Relaxed structures: P-3m1 NiTe2(0001) on P63mc CdBr2(0001) [4H polytype]

1 cell of NiTe2(0001) on 1 of CdBr2(0001), with [1-210] along [11-20]; the film is strained by +3.7% and +3.7% in the plane and −5.0% along its normal. The learned potential PET-MAD placed the film on the substrate, for up to three pairs of terminations. DFT then relaxed up to 6 Å on each side of the interface, with the rest of the substrate held and the rest of the film rigid, and the same atoms of each slab alone.

The interface (8 Br, 4 Cd, 3 Ni and 6 Te atoms), relaxed in r2SCAN+rVV10:
21
Lattice="3.99 0 0 -1.995 3.4554 0 0 0 51.2" pbc="T T F"
Br 0 2.3 6.746
Cd 1.996 1.148 8.307
Br 1.995 3.451 9.868
Br 1.995 1.152 13.01
Cd 0 2.304 14.581
Br 0 0 16.151
Br 0 2.304 19.316
Cd 1.995 1.152 20.887
Br 0 0 22.457
Br 2.015 1.134 25.547
Cd 0.021 2.285 27.106
Br -1.972 3.435 28.668
Te 0.013 2.282 31.866
Ni 2.008 1.13 33.106
Te 1.995 3.441 34.352
Te 0.088 2.242 36.955
Ni 2.083 1.091 38.193
Te -1.907 3.394 39.43
Te 0.093 2.241 42.044
Ni 2.092 1.089 43.26
Te -1.901 3.392 44.509

The strained slab of P-3m1 NiTe2(0001) alone (3 Ni and 6 Te atoms), relaxed in r2SCAN+rVV10:
9
Lattice="3.99 0 0 -1.995 3.4554 0 0 0 25.92" pbc="T T F"
Te 0.01 2.278 6.607
Ni 2.004 1.127 7.867
Te 1.99 3.438 9.111
Te 0.031 2.276 11.725
Ni 2.026 1.125 12.963
Te -1.964 3.428 14.2
Te 0.037 2.275 16.814
Ni 2.035 1.123 18.03
Te -1.957 3.426 19.279
